Relaxed point defects in Lu2TiO5 (Cmcm)

Each is one defect in a periodic cell, named by the atoms that it adds and removes. Nearby atoms may have rearranged, and its site needn't be the most stable one. Unless it was free, the lattice is the bulk crystal's, which may come from another functional.

One interstitial Mg atom (Lu20MgO50Ti10, charge +2), loosely relaxed in r2SCAN:
81
Lattice="0 0 -10.3109 0 10.754 0 10.0013 5.377 0" pbc="T T T"
Lu 1.962 6.935 -9.641
Lu 5.994 6.934 -9.64
Lu 9.952 6.929 -9.629
Lu 3.981 12.305 -9.588
Lu 8.008 12.299 -9.631
O 1.956 2.268 -9.337
O 3.979 7.569 -9.32
O 7.977 7.633 -9.348
O 6.006 13.02 -9.337
O 9.98 13.014 -9.347
O 0.006 10.246 -9.056
O 3.971 10.22 -9.06
O 7.938 10.242 -9.055
O 2.312 4.869 -8.996
O 5.643 4.869 -8.997
O 3.979 2.924 -7.735
Ti 1.826 3.405 -7.735
Ti 6.128 3.402 -7.736
Mg 3.978 4.986 -7.735
O 1.981 8.374 -7.735
O 5.971 8.371 -7.735
O 9.995 8.413 -7.735
Ti 0.092 8.946 -7.736
Ti 3.971 8.93 -7.737
Ti 7.848 8.94 -7.736
O 7.965 13.792 -7.734
O 2.31 4.867 -6.474
O 5.643 4.866 -6.474
O 0.007 10.245 -6.415
O 3.972 10.218 -6.41
O 7.937 10.24 -6.415
O 3.979 7.568 -6.153
O 1.957 2.267 -6.133
O 7.976 7.634 -6.123
O 6.006 13.021 -6.134
O 9.981 13.015 -6.124
Lu 3.982 12.306 -5.881
Lu 1.962 6.931 -5.832
Lu 5.994 6.931 -5.831
Lu 9.951 6.929 -5.841
Lu 8.009 12.296 -5.837
Lu 2.005 3.874 -4.444
Lu 5.964 3.867 -4.445
Lu 3.984 9.232 -4.434
Lu 7.986 9.249 -4.442
Lu 9.975 14.63 -4.437
O 3.981 3.125 -4.245
O 1.978 8.526 -4.226
O 5.981 8.517 -4.217
O 9.993 8.547 -4.237
O 7.968 13.918 -4.238
O 0.009 0.572 -3.89
O 1.96 5.928 -3.894
O 6.07 5.92 -3.895
O 4.013 11.302 -3.898
O 8.018 11.319 -3.887
Ti 0.069 1.9 -2.579
O 1.977 2.484 -2.579
Ti 2.052 7.259 -2.579
Ti 6.098 7.253 -2.579
O 3.953 7.804 -2.579
O 7.978 7.852 -2.58
Ti 4.058 12.617 -2.579
Ti 8.062 12.654 -2.578
O 5.955 13.241 -2.579
O 9.953 13.241 -2.58
O 0.009 0.571 -1.269
O 1.959 5.927 -1.266
O 6.072 5.92 -1.262
O 4.015 11.302 -1.261
O 8.017 11.32 -1.269
O 3.982 3.126 -0.914
O 1.979 8.528 -0.935
O 5.981 8.518 -0.943
O 9.993 8.548 -0.922
O 7.968 13.919 -0.92
Lu 2.004 3.873 -0.713
Lu 5.966 3.866 -0.714
Lu 3.985 9.231 -0.723
Lu 7.986 9.25 -0.717
Lu 9.976 14.629 -0.721

One interstitial Mg atom (Lu20MgO50Ti10, charge +1, atomic moments summing to 0.9 μB), loosely relaxed in r2SCAN:
81
Lattice="0 0 -10.3109 0 10.754 0 10.0013 5.377 0" pbc="T T T"
Lu 1.978 6.933 -9.636
Lu 5.977 6.932 -9.637
Lu 9.948 6.92 -9.63
Lu 3.981 12.32 -9.59
Lu 8.013 12.292 -9.626
O 1.946 2.272 -9.389
O 7.963 7.628 -9.371
O 6.015 13.024 -9.392
O 9.996 13.009 -9.374
O 3.978 7.604 -9.332
O 3.968 10.232 -9.055
O 7.953 10.228 -9.053
O 9.984 15.61 -9.052
O 2.34 4.879 -9.015
O 5.605 4.881 -9.022
O 3.979 2.899 -7.735
Ti 1.811 3.404 -7.735
Ti 6.139 3.4 -7.735
Mg 3.978 4.963 -7.735
O 9.941 8.323 -7.736
O 1.979 8.367 -7.735
O 5.974 8.363 -7.735
Ti 0.056 8.92 -7.735
Ti 3.962 8.932 -7.735
Ti 7.877 8.915 -7.736
O 8.024 13.694 -7.734
O 2.343 4.88 -6.453
O 5.608 4.88 -6.449
O 3.97 10.233 -6.416
O 7.956 10.227 -6.419
O 9.987 15.61 -6.417
O 1.947 2.273 -6.082
O 3.976 7.604 -6.138
O 7.962 7.629 -6.098
O 6.015 13.023 -6.077
O 9.995 13.01 -6.095
Lu 3.982 12.32 -5.88
Lu 1.976 6.932 -5.834
Lu 5.975 6.932 -5.834
Lu 9.948 6.921 -5.842
Lu 8.014 12.29 -5.844
Lu 2.005 3.879 -4.442
Lu 5.962 3.871 -4.441
Lu 3.983 9.249 -4.439
Lu 7.984 9.251 -4.437
Lu 9.98 14.63 -4.433
O 3.979 3.136 -4.221
O 1.984 8.537 -4.218
O 5.975 8.532 -4.214
O 9.988 8.552 -4.231
O 7.975 13.923 -4.232
O 0.008 0.57 -3.884
O 1.955 5.939 -3.89
O 6.076 5.933 -3.893
O 4.014 11.307 -3.895
O 8.019 11.319 -3.883
Ti 0.079 1.905 -2.58
O 1.972 2.476 -2.58
Ti 2.058 7.267 -2.578
Ti 6.095 7.26 -2.58
O 3.956 7.813 -2.58
O 7.972 7.854 -2.58
Ti 4.072 12.625 -2.58
Ti 8.063 12.656 -2.579
O 5.964 13.228 -2.579
O 9.956 13.236 -2.579
O 0.013 0.57 -1.276
O 1.956 5.938 -1.267
O 6.079 5.933 -1.266
O 4.019 11.307 -1.264
O 8.022 11.318 -1.274
O 3.98 3.137 -0.938
O 1.983 8.538 -0.941
O 5.974 8.532 -0.946
O 9.989 8.552 -0.929
O 7.975 13.924 -0.926
Lu 2.006 3.877 -0.717
Lu 5.964 3.872 -0.716
Lu 3.981 9.249 -0.72
Lu 7.983 9.248 -0.722
Lu 9.98 14.631 -0.725
